Relaxed surfaces of TiNiSi (P-62m)

Miller indices refer to the conventional cell with roughly a = 6.1 Å, c = 3.6 Å. A slab's termination, or an adsorbate's site, needn't be the most stable one. Unless it was free, the lattice is the bulk crystal's, which may come from another functional.

A (11-20) slab (12 Ni, 12 Si and 12 Ti atoms, net moment 0.6 μB), relaxed in r2SCAN with the first 14 atoms held:
36
Lattice="3.6693 0 0 0 10.4877 0 0 0 25.9773" pbc="T T F"
Ni 0 1.296 11.37
Ni 0 9.192 11.37
Si 1.835 0 12.118
Si 0 3.496 12.118
Si 0 6.992 12.118
Ti 1.835 5.244 12.572
Ti 1.835 2.229 13.405
Ti 1.835 8.259 13.405
Ni 0 0 13.614
Ni 0 3.948 14.398
Ni 0 6.54 14.398
Si 0 1.748 15.146
Si 1.835 5.244 15.146
Si 0 8.74 15.146
Ti 1.835 2.43 7.555
Ti 1.835 8.057 7.555
Ni 0 0 7.71
Ni 0 3.924 8.425
Ni 0 6.564 8.425
Si 1.835 5.244 8.652
Si 0 1.759 9.137
Si 0 8.728 9.137
Ti 1.835 0 9.495
Ti 1.835 3.145 10.354
Ti 1.835 7.343 10.354
Ni 0 5.244 10.573
Ti 1.835 0 15.468
Ti 1.835 2.975 16.531
Ti 1.835 7.513 16.531
Ni 0 5.244 16.614
Ni 0 1.235 17.379
Ni 0 9.252 17.379
Si 1.835 0 18.008
Si 0 3.464 18.268
Si 0 7.024 18.268
Ti 1.835 5.244 18.53
